Relaxed crystal structures

CrCmO3 (R-3c), relaxed in r2SCAN+U:
{"group": "R-3c", "cell": {"a": 5.504, "c": 13.01}, "sites": [["Cm", "6a", 0, 0, 0.25], ["Cr", "6b", 0, 0, 0], ["O", "18e", 0.5783, 0, 0.25]]}

CrPaTcO6 (P312), relaxed in r2SCAN+U:
{"group": "P312", "cell": {"a": 5.084, "c": 4.836}, "sites": [["Pa", "1b", 0, 0, 0.5], ["Cr", "1c", "1/3", "2/3", 0], ["Tc", "1e", "2/3", "1/3", 0], ["O", "6l", 0.3445, -0.0031, 0.2286]]}
